Relaxed point defects in Ga2TeS2 (Cc)

Each is one defect in a periodic cell, named by the atoms that it adds and removes. Nearby atoms may have rearranged, and its site needn't be the most stable one. Unless it was free, the lattice is the bulk crystal's, which may come from another functional.

One interstitial Ga atom (Ga21S20Te10, charge +2, atomic moments summing to 0.6 μB), relaxed in r2SCAN+rVV10:
51
Lattice="-8.9507 0 6.0426 -7.9298 5.8569 -6.1909 -7.9298 -5.8569 -6.1909" pbc="T T T"
Ga -13.607 0.94 -9.331
S -11.364 -2.971 -8.582
S -14.788 -0.947 -8.627
Te -18.001 0.912 -8.318
Te -11.322 0.877 -8.264
Ga -21.392 -0.978 -6.255
Ga -14.66 -0.994 -6.296
Ga -14.629 2.732 -6.289
Ga -11.339 -2.978 -6.244
Ga -7.943 2.834 -6.138
S -15.805 -2.909 -5.599
S -22.588 0.908 -5.638
S -15.856 0.905 -5.564
S -9.095 -2.845 -5.469
S -9.097 0.912 -5.517
S -12.42 2.962 -5.539
Te -19.087 -0.944 -5.256
Te -12.385 -0.928 -5.209
Te -8.976 4.937 -5.203
Ga -15.767 -2.828 -3.288
Ga -19.352 2.954 -3.289
Ga -12.317 -4.824 -3.247
Ga -15.722 0.842 -3.242
Ga -9.011 0.946 -3.172
Ga -12.363 2.881 -3.223
Ga -9.047 -2.874 -3.14
Ga -5.685 3.026 -3.139
Ga -15.819 4.715 -2.884
S -13.552 -3.015 -2.509
S -16.937 -0.974 -2.522
S -17.074 2.627 -2.479
S -10.147 2.847 -2.459
S -13.386 4.915 -2.452
S -6.775 -2.993 -2.409
S -10.192 -0.941 -2.445
S -3.458 -0.938 -2.384
Te -6.681 0.905 -2.208
Te -16.989 -4.72 -2.06
Te -13.474 0.909 -2.11
Ga -13.541 -3.015 -0.174
Ga -16.859 -0.979 -0.164
Ga -10.222 -0.993 -0.13
Ga -10.139 2.866 -0.127
Ga -3.35 -0.973 -0.042
S -11.266 -2.914 0.589
S -11.278 0.93 0.603
S -4.528 0.928 0.633
S -14.622 2.974 0.572
Te -7.756 -0.88 0.684
Te -14.561 -0.963 0.884
Ga -11.324 0.973 2.915

S in place of one Ga atom (Ga19S21Te10, charge +3), loosely relaxed in r2SCAN+rVV10:
50
Lattice="-8.9507 0 6.0426 -7.9298 5.8569 -6.1909 -7.9298 -5.8569 -6.1909" pbc="T T T"
Ga -13.494 0.904 -9.279
S -14.645 -1.014 -8.576
S -11.267 -3.059 -8.455
Te -11.097 0.706 -8.42
Te -18.007 0.537 -8.333
Ga -21.386 -0.848 -6.286
Ga -14.521 -0.939 -6.247
Ga -14.588 2.926 -6.236
Ga -11.225 -3.117 -6.089
S -15.664 -2.889 -5.674
S -22.607 1.012 -5.564
S -15.685 0.996 -5.598
S -8.604 -1.166 -5.525
Te -18.91 -0.461 -5.502
S -9.032 1.281 -5.436
S -12.367 2.967 -5.448
S -8.978 -3.402 -5.291
Te -8.901 5.2 -5.267
Te -12.167 -0.897 -5.233
Ga -15.746 -2.816 -3.3
Ga -15.788 0.872 -3.241
Ga -9.037 0.97 -3.172
Ga -19.098 2.963 -3.171
Ga -12.47 -4.953 -3.1
Ga -12.39 2.925 -3.081
Ga -5.556 2.932 -3.052
Ga -9.02 -3.029 -2.955
S -16.918 -0.993 -2.743
S -16.829 2.871 -2.516
S -13.499 -2.971 -2.424
S -6.727 -3.047 -2.396
S -10.148 -1.018 -2.431
S -10.132 2.862 -2.356
S -13.592 4.838 -2.41
S -3.402 -1.004 -2.324
Te -6.596 0.632 -2.341
Te -13.43 0.747 -2.227
Ga -13.686 -2.857 -0.082
Ga -10.154 -0.841 -0.102
Ga -16.759 3.043 -0.128
Ga -3.341 -0.972 0.027
Ga -10.015 2.996 -0.03
Te -15.147 -0.649 0.573
S -14.481 3.063 0.63
S -11.439 -2.632 0.671
S -11.253 1.106 0.656
Te -7.727 -0.726 0.758
S -4.564 0.902 0.756
Ga -11.169 0.916 3.004
Te -8.784 0.867 3.867

S in place of one Ga atom (Ga19S21Te10, charge +1), loosely relaxed in r2SCAN+rVV10:
50
Lattice="-8.9507 0 6.0426 -7.9298 5.8569 -6.1909 -7.9298 -5.8569 -6.1909" pbc="T T T"
Ga -13.487 0.994 -9.283
Te -17.808 0.713 -8.726
S -14.614 -0.921 -8.561
S -11.22 -2.948 -8.481
Te -11.183 0.992 -8.251
S -8.461 2.469 -6.407
Ga -14.598 -1.064 -6.253
Ga -14.613 2.708 -6.251
Ga -11.266 -3.003 -6.174
Ga -21.272 -0.939 -6.151
Ga -7.951 -0.883 -6.191
S -15.792 0.839 -5.634
S -22.564 0.951 -5.551
S -15.766 -2.941 -5.488
S -9.002 -2.828 -5.466
S -12.434 3.008 -5.452
S -9.41 0.864 -5.45
Te -18.902 -0.744 -5.306
Te -12.344 -0.963 -5.135
Te -8.937 4.595 -5.088
Ga -19.172 3.031 -3.359
Ga -15.734 1.025 -3.311
Ga -12.365 -4.891 -3.184
Ga -15.768 -2.829 -3.165
Ga -8.921 -2.857 -3.149
Ga -8.968 1.019 -3.109
Ga -12.417 3.023 -3.101
Ga -5.495 3.048 -3.122
S -16.809 3.198 -3.113
S -16.899 -0.845 -2.496
S -13.496 -2.979 -2.444
S -6.691 -2.923 -2.355
S -10.064 -0.956 -2.378
S -3.362 -0.921 -2.352
S -13.466 4.965 -2.363
S -10.183 2.828 -2.319
Te -6.663 0.948 -2.105
Te -13.531 0.991 -2.095
Ga -13.652 -2.942 -0.13
Ga -10.251 -0.959 -0.082
Ga -3.313 -0.972 -0.003
Ga -10.109 2.917 0.003
S -11.372 -2.869 0.505
S -4.512 0.92 0.663
S -11.265 0.973 0.679
S -14.378 3.074 0.711
Te -14.607 -0.839 0.921
Te -7.953 -1.19 1.223
Ga -11.169 0.995 3.024
Te -8.86 0.938 4.063

Te in place of one Ga atom (Ga19S20Te11, charge +3), loosely relaxed in r2SCAN+rVV10:
50
Lattice="-8.9507 0 6.0426 -7.9298 5.8569 -6.1909 -7.9298 -5.8569 -6.1909" pbc="T T T"
Ga -13.524 0.976 -9.263
Te -17.88 0.652 -8.669
S -14.644 -0.979 -8.563
S -11.242 -2.985 -8.478
Te -11.201 0.885 -8.271
Ga -14.668 -0.999 -6.236
Ga -8.1 -0.946 -6.179
Ga -21.264 -0.689 -6.238
Ga -14.64 2.878 -6.244
Ga -11.287 -3.024 -6.149
S -15.809 0.94 -5.645
S -15.779 -2.91 -5.519
S -9.003 -2.942 -5.457
S -22.595 1.093 -5.549
S -9.483 0.777 -5.399
S -12.42 2.96 -5.426
Te -18.928 -0.744 -5.29
Te -12.349 -0.897 -5.224
Te -8.98 4.92 -4.886
Ga -15.835 0.944 -3.318
Ga -19.18 2.986 -3.274
Ga -12.43 -4.89 -3.203
Ga -15.765 -2.893 -3.174
Ga -8.962 -2.906 -3.128
Ga -9.101 0.862 -3.097
Ga -12.417 2.991 -3.063
Ga -5.512 3.011 -3.058
S -16.843 3.005 -2.893
S -16.95 -0.954 -2.489
S -13.496 -2.95 -2.422
S -6.723 -2.961 -2.405
S -10.189 -1.065 -2.368
Te -6.61 0.727 -2.371
S -13.521 4.944 -2.376
S -3.343 -0.955 -2.28
Te -13.487 0.768 -2.268
S -10.175 2.757 -2.306
Te -16.715 2.553 -0.276
Ga -13.583 -2.832 -0.068
Ga -10.126 -0.947 -0.039
Ga -10.135 2.887 0.017
Ga -3.331 -0.985 0.068
S -11.349 -2.821 0.588
Te -14.598 -0.496 0.68
S -4.559 0.927 0.66
S -11.276 0.955 0.687
S -14.258 3.22 0.695
Te -7.757 -0.844 0.904
Ga -11.16 0.955 3.027
Te -8.841 0.866 4.036

Te in place of one Ga atom (Ga19S20Te11, charge +1), loosely relaxed in r2SCAN+rVV10:
50
Lattice="-8.9507 0 6.0426 -7.9298 5.8569 -6.1909 -7.9298 -5.8569 -6.1909" pbc="T T T"
Ga -13.515 1.025 -9.29
Te -17.863 0.675 -8.687
S -14.642 -0.891 -8.567
S -11.246 -2.969 -8.483
Te -11.221 0.957 -8.262
Ga -14.638 2.855 -6.26
Ga -11.288 -3.023 -6.17
Ga -14.631 -1.002 -6.246
Ga -8.007 -1.004 -6.162
Ga -21.238 -0.772 -6.229
S -15.789 0.917 -5.649
S -22.56 1.019 -5.576
S -9.027 -2.966 -5.465
S -15.779 -2.897 -5.512
S -12.409 2.981 -5.467
S -9.439 0.714 -5.405
Te -18.895 -0.769 -5.311
Te -12.358 -0.96 -5.158
Te -8.96 4.857 -4.946
Ga -15.794 0.966 -3.323
Ga -19.22 3.01 -3.332
Ga -12.411 -4.888 -3.215
Ga -15.783 -2.859 -3.184
Ga -8.966 -2.878 -3.143
Ga -9.048 0.922 -3.096
Ga -12.451 3.007 -3.127
Ga -5.534 3.078 -3.052
S -16.918 2.994 -2.868
S -13.504 -2.974 -2.461
S -16.927 -0.922 -2.48
S -6.734 -2.935 -2.396
S -10.157 -1.019 -2.378
S -13.513 4.971 -2.39
S -3.374 -0.923 -2.332
S -10.218 2.784 -2.349
Te -13.567 0.975 -2.114
Te -6.706 0.993 -2.132
Te -16.734 2.462 -0.304
Ga -13.589 -2.88 -0.137
Ga -10.111 -0.961 -0.052
Ga -3.31 -0.986 0.015
Ga -10.125 2.881 -0.028
S -11.332 -2.847 0.536
S -4.535 0.905 0.647
S -11.267 0.946 0.654
S -14.209 3.163 0.751
Te -14.64 -0.831 0.922
Te -7.794 -0.959 0.994
Ga -11.173 0.98 2.991
Te -8.869 0.905 4.029

Ga in place of one S atom (Ga21S19Te10, charge +1), loosely relaxed in r2SCAN+rVV10:
50
Lattice="-8.9507 0 6.0426 -7.9298 5.8569 -6.1909 -7.9298 -5.8569 -6.1909" pbc="T T T"
Ga -13.578 0.866 -9.31
S -14.664 -1.088 -8.634
S -11.217 -3.028 -8.483
Te -17.919 0.89 -8.342
Te -11.282 0.889 -8.261
Ga -21.318 -1.018 -6.295
Ga -14.603 -1.003 -6.312
Ga -11.232 -2.969 -6.178
Ga -14.617 2.873 -6.246
Ga -7.966 -0.959 -6.148
S -22.517 0.936 -5.596
S -15.766 -2.862 -5.527
S -8.981 -2.926 -5.474
S -9.27 0.842 -5.466
S -15.721 0.959 -5.521
S -12.388 3.007 -5.476
Te -18.981 -0.796 -5.283
Te -12.352 -0.907 -5.18
Te -8.892 4.883 -5.249
Ga -19.25 2.959 -3.269
Ga -12.304 -4.805 -3.157
Ga -15.738 -2.887 -3.175
Ga -15.812 0.985 -3.194
Ga -5.516 2.792 -3.206
Ga -12.357 3.112 -3.151
Ga -8.98 -2.877 -3.124
Ga -9.07 0.913 -3.144
S -17.034 2.848 -2.591
S -16.878 -0.971 -2.457
S -13.441 5.027 -2.49
S -6.727 -3.034 -2.39
S -13.496 -2.914 -2.428
S -10.225 -0.981 -2.424
S -3.405 -0.931 -2.352
S -10.114 2.856 -2.412
Te -6.738 0.722 -2.057
Te -13.556 1.172 -1.903
Ga -16.962 2.679 -0.217
Ga -13.529 -2.959 -0.099
Ga -10.16 -0.915 -0.104
Ga -10.082 2.941 -0.055
Ga -3.295 -0.942 -0.007
Ga -14.623 2.741 0.238
S -11.269 -2.817 0.601
Te -7.709 -0.708 0.73
S -11.231 1.006 0.677
S -4.443 0.981 0.698
Te -14.59 -0.866 0.939
Ga -11.136 0.941 3.028
Te -8.752 0.755 3.9

Ga in place of one S atom (Ga21S19Te10, charge +3), loosely relaxed in r2SCAN+rVV10:
50
Lattice="-8.9507 0 6.0426 -7.9298 5.8569 -6.1909 -7.9298 -5.8569 -6.1909" pbc="T T T"
Ga -14.003 1.022 -9.503
Te -11.41 0.657 -8.817
S -11.266 -2.997 -8.525
S -14.736 -1.038 -8.503
Te -17.955 0.775 -8.394
Ga -21.798 -0.927 -6.479
Ga -11.26 -2.941 -6.175
Ga -14.631 -0.947 -6.2
Ga -7.903 -1 -6.097
Ga -14.634 2.884 -6.095
Ga -23.677 0.51 -5.753
Te -19.274 -0.454 -5.564
S -9.092 0.898 -5.458
S -15.802 0.952 -5.479
S -12.308 2.933 -5.55
S -15.861 -2.797 -5.449
S -9.042 -2.895 -5.329
Te -12.249 -0.755 -5.336
Te -8.9 4.751 -5.046
Ga -19.127 2.917 -3.289
Ga -12.359 -5.004 -3.223
Ga -15.726 0.93 -3.151
Ga -12.303 2.891 -3.191
Ga -15.743 -2.817 -3.138
Ga -8.977 0.982 -3.097
Ga -5.628 2.954 -3.095
Ga -9.04 -2.801 -2.952
S -13.438 -3.013 -2.606
S -13.476 4.789 -2.61
S -16.915 2.802 -2.459
S -16.908 -0.962 -2.394
S -10.192 -0.88 -2.363
S -3.317 -1.007 -2.338
S -10.122 2.883 -2.313
S -6.824 -2.942 -2.207
Te -13.406 0.854 -2.14
Te -6.651 0.855 -2.108
Ga -13.194 -2.433 -0.403
Ga -16.757 2.696 -0.121
Ga -3.294 -0.971 -0.027
Ga -9.938 -0.783 -0.043
Ga -10.187 3.027 0.054
S -11.089 -2.724 0.539
S -4.44 0.947 0.641
S -14.506 2.806 0.594
S -11.191 1.05 0.765
Te -7.677 -0.834 1.024
Te -14.569 -1.029 1.122
Ga -11.157 0.963 3.091
Te -8.754 0.886 4.085

Ga in place of one S atom (Ga21S19Te10, charge -1), loosely relaxed in r2SCAN+rVV10:
50
Lattice="-8.9507 0 6.0426 -7.9298 5.8569 -6.1909 -7.9298 -5.8569 -6.1909" pbc="T T T"
Ga -13.586 0.867 -9.321
S -14.64 -1.089 -8.67
S -11.224 -3.035 -8.522
Te -11.3 0.911 -8.255
Te -17.927 0.964 -8.308
Ga -14.589 -1.071 -6.351
Ga -21.344 -0.998 -6.388
Ga -14.653 2.835 -6.251
Ga -11.206 -2.994 -6.223
Ga -7.941 -0.943 -6.149
S -22.514 0.948 -5.606
S -15.771 -2.897 -5.512
S -8.976 -2.898 -5.451
S -9.254 0.834 -5.467
S -15.689 0.87 -5.517
S -12.407 2.979 -5.489
Te -19.009 -0.831 -5.311
Te -12.342 -0.95 -5.202
Te -8.952 4.824 -5.219
Ga -5.489 2.723 -3.332
Ga -19.268 2.962 -3.289
Ga -12.27 -4.76 -3.204
Ga -15.756 -2.864 -3.181
Ga -15.813 0.999 -3.193
Ga -8.975 0.956 -3.15
Ga -12.369 3.135 -3.167
Ga -8.978 -2.83 -3.12
S -17.071 2.823 -2.555
S -13.423 5.093 -2.566
S -16.887 -0.936 -2.458
S -6.733 -3.04 -2.383
S -13.505 -2.894 -2.444
S -10.163 -0.928 -2.411
S -3.398 -0.918 -2.37
S -10.141 2.854 -2.409
Te -6.742 0.907 -1.98
Te -13.564 1.212 -1.881
Ga -16.931 2.673 -0.211
Ga -13.562 -2.94 -0.114
Ga -10.074 -0.971 -0.081
Ga -10.087 2.918 -0.068
Ga -3.315 -0.969 -0.021
Ga -14.597 2.828 0.242
S -11.321 -2.825 0.59
S -11.18 0.953 0.667
S -4.439 0.981 0.661
Te -7.802 -1.007 1.025
Te -14.603 -0.89 0.978
Ga -11.104 0.948 3.014
Te -8.801 0.894 4.05

Ga in place of one S atom (Ga21S19Te10, charge -3), relaxed in r2SCAN+rVV10:
50
Lattice="-8.9507 0 6.0426 -7.9298 5.8569 -6.1909 -7.9298 -5.8569 -6.1909" pbc="T T T"
Ga -13.844 0.992 -9.46
S -11.473 -2.852 -8.463
S -14.851 -0.965 -8.454
Te -11.421 0.962 -8.45
Te -18.011 0.91 -8.293
Ga -21.494 -1.08 -6.289
Ga -11.393 -2.885 -6.194
Ga -14.704 -1 -6.16
Ga -14.725 2.907 -6.172
Ga -7.891 2.798 -6.144
Ga -22.752 0.853 -5.801
S -12.426 3.006 -5.595
S -15.866 0.941 -5.511
S -9.071 0.876 -5.512
S -15.782 -2.936 -5.427
S -9.13 -2.803 -5.431
Te -19.105 -1.113 -5.317
Te -12.395 -0.794 -5.17
Te -8.961 4.875 -5.145
Ga -12.348 2.959 -3.261
Ga -12.377 -4.899 -3.162
Ga -8.969 0.898 -3.181
Ga -15.803 0.961 -3.182
Ga -19.262 3.076 -3.236
Ga -15.654 -2.95 -3.066
Ga -9.058 -2.863 -3.105
Ga -5.741 3.016 -2.996
S -13.352 -2.902 -2.549
S -16.898 -0.991 -2.487
S -10.089 2.82 -2.537
S -13.418 4.844 -2.528
S -10.167 -0.956 -2.449
S -3.216 -0.756 -2.392
S -16.996 2.804 -2.423
S -6.858 -2.922 -2.29
Te -13.507 0.996 -2.115
Te -6.724 0.872 -2.041
Te -16.521 -4.889 -1.646
Ga -13.457 -3.126 -0.152
Ga -10.079 2.745 -0.173
Ga -16.789 -1.001 -0.148
Ga -10.07 -0.966 -0.115
Ga -3.296 -0.932 -0.12
S -11.298 0.87 0.291
S -11.184 -2.821 0.635
S -4.447 0.949 0.687
S -14.648 2.777 0.71
Te -14.479 -0.93 0.828
Te -7.843 -0.905 1.097
Ga -10.789 1.339 2.801

Ga in place of one S atom (Ga21S19Te10, charge +2, atomic moments summing to 0.6 μB), loosely relaxed in r2SCAN+rVV10:
50
Lattice="-8.9507 0 6.0426 -7.9298 5.8569 -6.1909 -7.9298 -5.8569 -6.1909" pbc="T T T"
Ga -13.984 1.089 -9.509
Te -11.494 0.831 -8.647
S -11.258 -2.963 -8.537
S -14.712 -1.005 -8.513
Te -17.945 0.863 -8.328
Ga -21.735 -0.976 -6.454
Ga -11.271 -2.943 -6.19
Ga -14.627 -0.971 -6.21
Ga -7.905 -0.992 -6.136
Ga -14.635 2.889 -6.126
Ga -23.612 0.486 -5.754
S -12.303 2.933 -5.561
S -15.852 -2.828 -5.474
S -15.787 0.947 -5.503
S -9.105 0.887 -5.478
S -9.042 -2.878 -5.371
Te -19.289 -0.688 -5.447
Te -12.294 -0.838 -5.228
Te -8.887 4.77 -5.04
Ga -19.16 2.953 -3.266
Ga -12.308 -4.998 -3.201
Ga -15.734 -2.81 -3.164
Ga -15.731 0.956 -3.176
Ga -12.305 2.902 -3.207
Ga -8.972 0.971 -3.121
Ga -5.623 2.978 -3.104
Ga -9.066 -2.795 -3.006
S -13.446 -3.028 -2.571
S -13.453 4.803 -2.604
S -16.929 2.816 -2.461
S -16.903 -0.947 -2.429
S -10.197 -0.871 -2.377
S -10.115 2.859 -2.361
S -3.311 -0.944 -2.334
S -6.857 -2.887 -2.234
Te -13.427 0.886 -2.138
Te -6.651 0.878 -2.112
Ga -13.198 -2.505 -0.369
Ga -9.936 -0.836 -0.055
Ga -16.788 2.704 -0.129
Ga -3.282 -0.966 -0.025
Ga -10.188 2.967 -0.002
S -11.095 -2.763 0.565
S -14.545 2.779 0.589
S -4.427 0.937 0.655
S -11.175 0.99 0.75
Te -7.687 -0.85 1.037
Te -14.57 -1.031 1.091
Ga -11.143 0.997 3.079
Te -8.744 0.907 4.08

Ga in place of one Te atom (Ga21S20Te9, charge +1), loosely relaxed in r2SCAN+rVV10:
50
Lattice="-8.9507 0 6.0426 -7.9298 5.8569 -6.1909 -7.9298 -5.8569 -6.1909" pbc="T T T"
Ga -13.527 0.855 -9.375
S -11.307 -3.023 -8.578
S -14.686 -1.053 -8.612
Te -18.023 0.93 -8.287
Te -11.28 0.926 -8.233
Ga -21.352 -0.964 -6.33
Ga -14.633 -0.964 -6.257
Ga -14.613 2.952 -6.312
Ga -11.375 -3.014 -6.241
Ga -7.944 2.912 -6.198
Ga -7.95 -0.903 -6.074
S -9.136 -2.891 -5.561
S -22.534 0.92 -5.627
S -15.761 0.992 -5.628
S -15.773 -2.857 -5.523
S -9.174 1.025 -5.513
S -12.368 3.019 -5.507
Te -12.359 -0.955 -5.173
Te -19.066 -0.934 -5.237
Te -8.943 5.003 -5.17
Ga -6.048 -1.29 -4.569
Ga -9.131 -2.909 -3.247
Ga -9.021 0.949 -3.205
Ga -15.705 1.01 -3.249
Ga -5.56 2.943 -3.211
Ga -19.112 2.971 -3.21
Ga -12.338 3.018 -3.163
Ga -12.405 -4.792 -3.108
Ga -15.737 -2.814 -3.148
S -6.782 -2.98 -2.658
Te -6.52 0.612 -2.513
S -16.877 2.876 -2.488
S -13.489 4.939 -2.464
S -16.831 -0.884 -2.415
S -10.136 -0.943 -2.441
S -3.348 -0.943 -2.358
S -10.053 2.861 -2.399
S -13.545 -2.906 -2.258
Te -13.407 0.92 -2.19
Ga -10.061 -0.968 -0.086
Ga -10.105 2.848 -0.059
Ga -3.329 -0.911 0.005
Ga -13.479 -2.854 0.169
S -14.604 2.969 0.525
S -11.271 0.908 0.609
S -11.174 -2.873 0.661
S -4.563 0.947 0.71
Te -7.744 -0.868 0.921
Ga -11.154 0.95 2.941
Te -8.841 0.919 3.953

Ga in place of one Te atom (Ga21S20Te9, charge -1), relaxed in r2SCAN+rVV10:
50
Lattice="-8.9507 0 6.0426 -7.9298 5.8569 -6.1909 -7.9298 -5.8569 -6.1909" pbc="T T T"
Ga -13.533 0.902 -9.342
S -14.705 -0.998 -8.576
S -11.33 -3.055 -8.543
Te -18.043 0.911 -8.294
Te -11.252 0.928 -8.24
Ga -21.415 -0.937 -6.267
Ga -14.655 2.853 -6.288
Ga -11.231 -3.055 -6.194
Ga -14.606 -0.999 -6.24
Ga -7.995 2.847 -6.155
S -15.76 -2.903 -5.578
S -22.591 0.909 -5.581
S -15.766 0.914 -5.56
S -9.007 -2.854 -5.471
S -9.165 0.977 -5.49
S -12.427 2.942 -5.455
Te -19.109 -0.961 -5.217
Te -12.301 -0.97 -5.224
Te -8.985 4.961 -5.178
Ga -19.106 2.952 -3.273
Ga -12.413 -4.888 -3.168
Ga -15.758 -2.87 -3.227
Ga -9.056 -2.91 -3.179
Ga -15.777 0.905 -3.21
Ga -9.041 0.949 -3.199
Ga -12.415 2.959 -3.103
Ga -5.643 2.957 -3.108
S -13.571 -3.043 -2.453
S -6.774 -3.043 -2.454
S -16.882 -0.972 -2.486
S -16.88 2.82 -2.458
S -10.129 -0.959 -2.4
S -3.377 -0.986 -2.366
S -10.157 2.841 -2.402
S -13.532 4.884 -2.419
Te -6.667 0.774 -2.278
Te -13.467 0.833 -2.145
Ga -10.035 -1.02 -0.052
Ga -10.093 2.865 -0.071
Ga -13.696 -2.654 0.023
Ga -3.355 -1.007 -0.012
Ga -16.506 -0.898 -0.013
S -11.167 -2.882 0.64
S -11.195 0.914 0.618
S -14.661 3.002 0.605
S -4.517 0.897 0.664
Te -7.719 -0.936 0.96
Ga -14.217 -0.201 1.001
Ga -11.184 0.925 2.962
Te -8.888 0.925 3.997

Ga in place of one Te atom (Ga21S20Te9, charge -3), loosely relaxed in r2SCAN+rVV10:
50
Lattice="-8.9507 0 6.0426 -7.9298 5.8569 -6.1909 -7.9298 -5.8569 -6.1909" pbc="T T T"
Ga -13.505 0.967 -9.371
S -14.679 -0.913 -8.56
S -11.328 -3.003 -8.504
Te -18.036 0.895 -8.299
Te -11.188 0.961 -8.338
Ga -21.417 -0.893 -6.326
Ga -14.605 2.909 -6.322
Ga -14.611 -0.937 -6.223
Ga -7.946 2.842 -6.171
Ga -11.276 -3.005 -6.143
S -12.41 3.054 -5.698
S -15.762 -2.842 -5.57
S -22.589 0.938 -5.594
S -9.063 -2.882 -5.481
S -9.029 0.935 -5.481
S -15.693 0.96 -5.443
Te -19.101 -0.966 -5.272
Te -12.302 -0.857 -5.219
Te -8.973 4.946 -5.208
Ga -19.051 3.015 -3.326
Ga -15.765 -2.854 -3.222
Ga -9.073 -2.928 -3.195
Ga -8.969 0.981 -3.176
Ga -12.682 2.513 -3.199
Ga -12.458 -4.955 -3.118
Ga -15.719 0.773 -3.051
Ga -5.639 3.022 -3.087
S -13.558 -3.029 -2.508
S -6.799 -3.011 -2.483
S -17.038 -1.055 -2.505
S -3.346 -0.91 -2.471
S -16.826 2.782 -2.468
S -10.081 -0.948 -2.43
S -10.182 2.772 -2.449
S -13.53 4.855 -2.424
Te -6.661 0.919 -2.104
Te -13.723 0.441 -1.498
Ga -10.073 2.893 -0.187
Ga -13.739 -2.565 -0.062
Ga -16.441 -1.008 -0.071
Ga -10.024 -0.976 -0.085
Ga -3.337 -0.96 -0.112
S -11.153 -2.829 0.588
S -11.162 0.962 0.595
S -14.635 3.059 0.641
S -4.483 0.925 0.691
Te -7.727 -0.916 0.953
Ga -14.343 -0.447 1.186
Ga -11.156 0.998 2.927
Te -8.87 0.917 3.974
